Relaxed structures: P63/mmc Ti3AlC2(0001) on R-3m Bi2Se3(0001)

7 cells of Ti3AlC2(0001) on 4 of Bi2Se3(0001), with [1-540] along [1-210]; the film is strained by +2.2% and +2.2% in the plane and −1.2% along its normal. The learned potential PET-MAD placed the film on the substrate, for up to three pairs of terminations. DFT then relaxed up to 6 Å on each side of the interface, with the rest of the substrate held and the rest of the film rigid, and the same atoms of each slab alone.

The interface (14 Al, 24 Bi, 28 C, 36 Se and 42 Ti atoms), relaxed in r2SCAN+rVV10:
144
Lattice="8.2951 0 0 -4.1476 7.1838 0 0 0 60.48" pbc="T T F"
Se 0.008 0.007 7.791
Se 4.156 0.007 7.791
Se -2.066 3.599 7.791
Se 2.082 3.599 7.791
Bi 2.08 1.204 9.33
Bi 6.228 1.204 9.33
Bi 0.006 4.795 9.33
Bi 4.154 4.795 9.33
Se 0.005 2.398 11.266
Se 4.153 2.398 11.266
Se -2.069 5.99 11.266
Se 2.079 5.99 11.266
Bi 0 0 13.186
Bi 4.148 0 13.186
Bi -2.074 3.592 13.186
Bi 2.074 3.592 13.186
Se 2.074 1.197 14.744
Se 6.221 1.197 14.744
Se 0 4.789 14.744
Se 4.148 4.789 14.744
Se 0 2.395 17.491
Se 4.148 2.395 17.491
Se -2.074 5.986 17.491
Se 2.074 5.986 17.491
Bi 0 0 19.05
Bi 4.148 0 19.05
Bi -2.074 3.592 19.05
Bi 2.074 3.592 19.05
Se 2.074 1.197 20.985
Se 6.221 1.197 20.985
Se 0 4.789 20.985
Se 4.148 4.789 20.985
Bi 0 2.395 22.921
Bi 4.148 2.395 22.921
Bi -2.074 5.986 22.921
Bi 2.074 5.986 22.921
Se 0 0 24.479
Se 4.148 0 24.479
Se -2.074 3.592 24.479
Se 2.074 3.592 24.479
Se 2.074 1.197 27.226
Se 6.221 1.197 27.226
Se 0 4.789 27.226
Se 4.148 4.789 27.226
Bi 0 2.395 28.785
Bi 4.148 2.395 28.785
Bi -2.074 5.986 28.785
Bi 2.074 5.986 28.785
Se 0.013 0.061 30.647
Se 6.208 3.565 30.665
Se 2.063 3.662 30.693
Se 4.042 0.005 30.906
Bi -0.075 4.634 32.092
Bi 1.83 0.794 32.53
Bi 4.876 5.415 33.967
Bi 6.541 0.046 34.069
Se -0.773 2.66 34.546
Se 4.219 2.158 34.726
Se 1.955 4.255 34.728
Se -0.547 6.279 34.773
Ti 3.134 0.8 36.585
Ti 6.016 1.853 36.562
Ti 0.698 2.885 36.595
Ti 3.646 3.84 36.572
Ti -1.699 4.954 36.566
Ti 1.276 5.898 36.587
Ti 4.211 6.954 36.593
C 4.84 0.47 37.637
C -0.487 1.475 37.632
C 2.483 2.525 37.642
C 5.448 3.532 37.614
C 0.096 4.557 37.632
C 3.079 5.614 37.629
C -2.279 6.614 37.62
Ti 6.618 0.127 38.916
Ti 1.294 1.148 38.898
Ti 4.251 2.175 38.922
Ti -1.084 3.196 38.909
Ti 1.884 4.228 38.926
Ti 4.844 5.247 38.909
Ti -0.496 6.277 38.923
C 3.065 0.802 40.19
C 6.029 1.831 40.194
C 0.697 2.856 40.194
C 3.659 3.885 40.189
C -1.675 4.908 40.19
C 1.288 5.932 40.19
C 4.253 6.959 40.195
Ti 4.847 0.463 41.245
Ti -0.485 1.489 41.245
Ti 2.477 2.516 41.245
Ti 5.44 3.542 41.245
Ti 0.107 4.568 41.245
Ti 3.07 5.594 41.245
Ti -2.263 6.621 41.245
Al 6.626 0.121 43.51
Al 1.294 1.147 43.51
Al 4.256 2.173 43.51
Al -1.077 3.199 43.51
Al 1.886 4.226 43.51
Al 4.849 5.252 43.51
Al -0.484 6.278 43.51
Ti 4.847 0.464 45.776
Ti -0.485 1.49 45.776
Ti 2.477 2.517 45.776
Ti 5.44 3.543 45.776
Ti 0.107 4.569 45.776
Ti 3.07 5.595 45.776
Ti -2.263 6.622 45.776
C 3.07 0.807 46.828
C 6.032 1.833 46.828
C 0.699 2.859 46.828
C 3.662 3.885 46.828
C -1.671 4.912 46.828
C 1.292 5.938 46.828
C 4.255 6.964 46.828
Ti 6.622 0.123 48.102
Ti 1.29 1.149 48.102
Ti 4.252 2.175 48.102
Ti -1.081 3.201 48.102
Ti 1.882 4.228 48.102
Ti 4.845 5.254 48.102
Ti -0.488 6.28 48.102
C 4.846 0.463 49.374
C -0.487 1.489 49.374
C 2.475 2.516 49.374
C 5.438 3.542 49.374
C 0.105 4.568 49.374
C 3.068 5.595 49.374
C -2.265 6.621 49.374
Ti 3.067 0.805 50.434
Ti 6.03 1.832 50.434
Ti 0.697 2.858 50.434
Ti 3.66 3.884 50.434
Ti -1.673 4.91 50.434
Ti 1.29 5.937 50.434
Ti 4.252 6.963 50.434
Al 6.631 0.122 52.653
Al 1.298 1.149 52.653
Al 4.261 2.175 52.653
Al -1.072 3.201 52.653
Al 1.891 4.227 52.653
Al 4.853 5.254 52.653
Al -0.479 6.28 52.653

The strained slab of P63/mmc Ti3AlC2(0001) alone (14 Al, 28 C and 42 Ti atoms), relaxed in r2SCAN+rVV10:
84
Lattice="8.2951 0 0 -4.1476 7.1838 0 0 0 30.24" pbc="T T F"
Ti 2.901 0.883 7.086
Ti 5.864 1.909 7.086
Ti 0.531 2.935 7.086
Ti 3.494 3.961 7.086
Ti -1.839 4.988 7.086
Ti 1.124 6.014 7.086
Ti 4.086 7.04 7.086
C 4.686 0.542 8.059
C -0.646 1.568 8.059
C 2.316 2.594 8.059
C 5.279 3.621 8.059
C -0.054 4.647 8.059
C 2.909 5.673 8.059
C -2.424 6.699 8.059
Ti 6.464 0.199 9.391
Ti 1.131 1.225 9.391
Ti 4.094 2.251 9.391
Ti -1.239 3.277 9.391
Ti 1.724 4.304 9.391
Ti 4.686 5.33 9.391
Ti -0.646 6.356 9.391
C 2.909 0.881 10.656
C 5.871 1.908 10.656
C 0.539 2.934 10.656
C 3.501 3.96 10.656
C -1.831 4.986 10.656
C 1.131 6.013 10.656
C 4.093 7.039 10.656
Ti 4.689 0.54 11.706
Ti -0.644 1.567 11.706
Ti 2.319 2.593 11.706
Ti 5.281 3.619 11.706
Ti -0.051 4.645 11.706
Ti 2.911 5.672 11.706
Ti -2.421 6.698 11.706
Al 6.468 0.198 13.972
Al 1.135 1.224 13.972
Al 4.098 2.251 13.972
Al -1.235 3.277 13.972
Al 1.728 4.303 13.972
Al 4.69 5.329 13.972
Al -0.642 6.356 13.972
Ti 4.689 0.541 16.238
Ti -0.644 1.568 16.238
Ti 2.319 2.594 16.238
Ti 5.281 3.62 16.238
Ti -0.051 4.646 16.238
Ti 2.911 5.673 16.238
Ti -2.421 6.699 16.238
C 2.911 0.884 17.29
C 5.874 1.91 17.29
C 0.541 2.937 17.29
C 3.503 3.963 17.29
C -1.829 4.989 17.29
C 1.133 6.015 17.29
C 4.096 7.041 17.29
Ti 6.464 0.2 18.564
Ti 1.131 1.226 18.564
Ti 4.094 2.252 18.564
Ti -1.239 3.279 18.564
Ti 1.724 4.305 18.564
Ti 4.686 5.331 18.564
Ti -0.646 6.357 18.564
C 4.687 0.54 19.836
C -0.646 1.567 19.836
C 2.317 2.593 19.836
C 5.279 3.619 19.836
C -0.053 4.646 19.836
C 2.91 5.672 19.836
C -2.423 6.698 19.836
Ti 2.909 0.883 20.896
Ti 5.871 1.909 20.896
Ti 0.539 2.935 20.896
Ti 3.501 3.961 20.896
Ti -1.831 4.988 20.896
Ti 1.131 6.014 20.896
Ti 4.094 7.04 20.896
Al 6.472 0.2 23.115
Al 1.14 1.226 23.115
Al 4.102 2.252 23.115
Al -1.23 3.278 23.115
Al 1.732 4.305 23.115
Al 4.695 5.331 23.115
Al -0.638 6.357 23.115
